Relaxed structures: Y7Ni2TeSe

A uniaxial stress strained Y7Ni2TeSe along [001]. Positive strain is tensile. Indices refer to the conventional cell of the ordered crystal (Imm2). The atoms and the rest of the lattice relaxed, so that the only stress is the imposed one.

Y7Ni2TeSe (Imm2), relaxed in r2SCAN+rVV10:
{"group": "Imm2", "cell": {"a": 3.845, "b": 15.311, "c": 9.458}, "sites": [["Ni", "4d", 0, 0.2368, 0.9223], ["Se", "2a", 0, 0, 0.6647], ["Te", "2b", 0, 0.5, 0.7623], ["Y", "2a", 0, 0, 0.9999], ["Y", "4d", 0, 0.1287, 0.4211], ["Y", "4d", 0, 0.3122, 0.6196], ["Y", "4d", 0, 0.363, 0.2658]]}

Y7Ni2TeSe (Imm2), -1% uniaxial strain along [001], relaxed in r2SCAN:
{"group": "Imm2", "cell": {"a": 3.871, "b": 15.404, "c": 9.415}, "sites": [["Ni", "4d", 0, 0.2372, 0.922], ["Se", "2a", 0, 0, 0.6652], ["Te", "2b", 0, 0.5, 0.7635], ["Y", "2a", 0, 0, 0.0006], ["Y", "4d", 0, 0.1291, 0.4207], ["Y", "4d", 0, 0.3123, 0.6195], ["Y", "4d", 0, 0.363, 0.2654]]}

Y7Ni2TeSe (Imm2), -1% uniaxial strain along [001], relaxed in PBEsol:
{"group": "Imm2", "cell": {"a": 3.805, "b": 15.245, "c": 9.245}, "sites": [["Ni", "4d", 0, 0.2363, 0.9231], ["Se", "2a", 0, 0, 0.6666], ["Te", "2b", 0, 0.5, 0.7635], ["Y", "2a", 0, 0, 0.9968], ["Y", "4d", 0, 0.1286, 0.4221], ["Y", "4d", 0, 0.3137, 0.6206], ["Y", "4d", 0, 0.362, 0.263]]}

Y7Ni2TeSe (Imm2), -1% uniaxial strain along [001], relaxed in HSE06:
{"group": "Imm2", "cell": {"a": 3.854, "b": 15.4, "c": 9.459}, "sites": [["Ni", "4d", 0, 0.2374, 0.9217], ["Se", "2a", 0, 0, 0.6637], ["Te", "2b", 0, 0.5, 0.7638], ["Y", "2a", 0, 0, 0.003], ["Y", "4d", 0, 0.1287, 0.4201], ["Y", "4d", 0, 0.312, 0.6186], ["Y", "4d", 0, 0.3641, 0.2666]]}

Y7Ni2TeSe (Imm2), -0.5% uniaxial strain along [001], relaxed in r2SCAN:
{"group": "Imm2", "cell": {"a": 3.865, "b": 15.387, "c": 9.462}, "sites": [["Ni", "4d", 0, 0.2371, 0.0779], ["Se", "2a", 0, 0, 0.3351], ["Te", "2b", 0, 0.5, 0.237], ["Y", "2a", 0, 0, 0.9993], ["Y", "4d", 0, 0.1291, 0.5792], ["Y", "4d", 0, 0.3122, 0.3807], ["Y", "4d", 0, 0.363, 0.7342]]}

Y7Ni2TeSe (Imm2), -0.5% uniaxial strain along [001], relaxed in PBEsol:
{"group": "Imm2", "cell": {"a": 3.799, "b": 15.225, "c": 9.291}, "sites": [["Ni", "4d", 0, 0.2362, 0.0768], ["Se", "2a", 0, 0, 0.3336], ["Te", "2b", 0, 0.5, 0.2372], ["Y", "2a", 0, 0, 0.0034], ["Y", "4d", 0, 0.1285, 0.5778], ["Y", "4d", 0, 0.3135, 0.3795], ["Y", "4d", 0, 0.362, 0.7365]]}

Y7Ni2TeSe (Imm2), -0.5% uniaxial strain along [001], relaxed in HSE06:
{"group": "Imm2", "cell": {"a": 3.849, "b": 15.382, "c": 9.507}, "sites": [["Ni", "4d", 0, 0.2372, 0.9219], ["Se", "2a", 0, 0, 0.6634], ["Te", "2b", 0, 0.5, 0.7633], ["Y", "2a", 0, 0, 0.0031], ["Y", "4d", 0, 0.1288, 0.4202], ["Y", "4d", 0, 0.3119, 0.6184], ["Y", "4d", 0, 0.3641, 0.267]]}

Y7Ni2TeSe (Imm2), +0.5% uniaxial strain along [001], relaxed in r2SCAN:
{"group": "Imm2", "cell": {"a": 3.854, "b": 15.349, "c": 9.557}, "sites": [["Ni", "4d", 0, 0.2366, 0.0777], ["Se", "2a", 0, 0, 0.3358], ["Te", "2b", 0, 0.5, 0.2379], ["Y", "2a", 0, 0, 0.9992], ["Y", "4d", 0, 0.1291, 0.5791], ["Y", "4d", 0, 0.312, 0.381], ["Y", "4d", 0, 0.3632, 0.7333]]}

Y7Ni2TeSe (Imm2), +0.5% uniaxial strain along [001], relaxed in PBEsol:
{"group": "Imm2", "cell": {"a": 3.788, "b": 15.183, "c": 9.385}, "sites": [["Ni", "4d", 0, 0.2359, 0.9236], ["Se", "2a", 0, 0, 0.666], ["Te", "2b", 0, 0.5, 0.7615], ["Y", "2a", 0, 0, 0.9963], ["Y", "4d", 0, 0.1283, 0.4222], ["Y", "4d", 0, 0.3132, 0.6202], ["Y", "4d", 0, 0.3621, 0.2644]]}

Y7Ni2TeSe (Imm2), +0.5% uniaxial strain along [001], relaxed in HSE06:
{"group": "Imm2", "cell": {"a": 3.838, "b": 15.344, "c": 9.602}, "sites": [["Ni", "4d", 0, 0.2368, 0.9222], ["Se", "2a", 0, 0, 0.6625], ["Te", "2b", 0, 0.5, 0.7623], ["Y", "2a", 0, 0, 0.0033], ["Y", "4d", 0, 0.1288, 0.4202], ["Y", "4d", 0, 0.3117, 0.618], ["Y", "4d", 0, 0.3642, 0.2679]]}

Y7Ni2TeSe (Imm2), +1% uniaxial strain along [001], relaxed in r2SCAN:
{"group": "Imm2", "cell": {"a": 3.848, "b": 15.329, "c": 9.605}, "sites": [["Ni", "4d", 0, 0.2364, 0.9224], ["Se", "2a", 0, 0, 0.6638], ["Te", "2b", 0, 0.5, 0.7616], ["Y", "2a", 0, 0, 0.0009], ["Y", "4d", 0, 0.1291, 0.4209], ["Y", "4d", 0, 0.3119, 0.6188], ["Y", "4d", 0, 0.3632, 0.2671]]}

Y7Ni2TeSe (Imm2), +1% uniaxial strain along [001], relaxed in PBEsol:
{"group": "Imm2", "cell": {"a": 3.783, "b": 15.162, "c": 9.431}, "sites": [["Ni", "4d", 0, 0.2358, 0.0762], ["Se", "2a", 0, 0, 0.3342], ["Te", "2b", 0, 0.5, 0.2391], ["Y", "2a", 0, 0, 0.0038], ["Y", "4d", 0, 0.1283, 0.5778], ["Y", "4d", 0, 0.313, 0.3799], ["Y", "4d", 0, 0.3621, 0.7352]]}

Y7Ni2TeSe (Imm2), +1% uniaxial strain along [001], relaxed in r2SCAN+rVV10:
{"group": "Imm2", "cell": {"a": 3.834, "b": 15.273, "c": 9.552}, "sites": [["Ni", "4d", 0, 0.2364, 0.9226], ["Se", "2a", 0, 0, 0.6639], ["Te", "2b", 0, 0.5, 0.7613], ["Y", "2a", 0, 0, 0.9999], ["Y", "4d", 0, 0.1287, 0.4212], ["Y", "4d", 0, 0.3119, 0.6193], ["Y", "4d", 0, 0.3631, 0.2666]]}

Y7Ni2TeSe (Imm2), +1% uniaxial strain along [001], relaxed in HSE06:
{"group": "Imm2", "cell": {"a": 3.833, "b": 15.324, "c": 9.65}, "sites": [["Ni", "4d", 0, 0.2366, 0.0776], ["Se", "2a", 0, 0, 0.338], ["Te", "2b", 0, 0.5, 0.2381], ["Y", "2a", 0, 0, 0.9965], ["Y", "4d", 0, 0.1288, 0.5798], ["Y", "4d", 0, 0.3116, 0.3822], ["Y", "4d", 0, 0.3643, 0.7317]]}

Y7Ni2TeSe (Imm2), +1% uniaxial strain along [001], other dimensions held, relaxed in r2SCAN:
{"group": "Imm2", "cell": {"a": 3.859, "b": 15.368, "c": 9.605}, "sites": [["Ni", "4d", 0, 0.2366, 0.9223], ["Se", "2a", 0, 0, 0.6641], ["Te", "2b", 0, 0.5, 0.7619], ["Y", "2a", 0, 0, 0.0011], ["Y", "4d", 0, 0.1292, 0.4207], ["Y", "4d", 0, 0.3119, 0.6187], ["Y", "4d", 0, 0.3632, 0.2671]]}

Y7Ni2TeSe (Imm2), +1% uniaxial strain along [001], other dimensions held, relaxed in PBEsol:
{"group": "Imm2", "cell": {"a": 3.794, "b": 15.204, "c": 9.431}, "sites": [["Ni", "4d", 0, 0.2359, 0.9235], ["Se", "2a", 0, 0, 0.666], ["Te", "2b", 0, 0.5, 0.7612], ["Y", "2a", 0, 0, 0.9965], ["Y", "4d", 0, 0.1284, 0.4221], ["Y", "4d", 0, 0.313, 0.62], ["Y", "4d", 0, 0.3621, 0.2648]]}

Y7Ni2TeSe (Imm2), +1% uniaxial strain along [001], other dimensions held, relaxed in HSE06:
{"group": "Imm2", "cell": {"a": 3.843, "b": 15.363, "c": 9.65}, "sites": [["Ni", "4d", 0, 0.2367, 0.9222], ["Se", "2a", 0, 0, 0.6622], ["Te", "2b", 0, 0.5, 0.7622], ["Y", "2a", 0, 0, 0.0038], ["Y", "4d", 0, 0.1289, 0.4201], ["Y", "4d", 0, 0.3116, 0.6177], ["Y", "4d", 0, 0.3643, 0.2682]]}
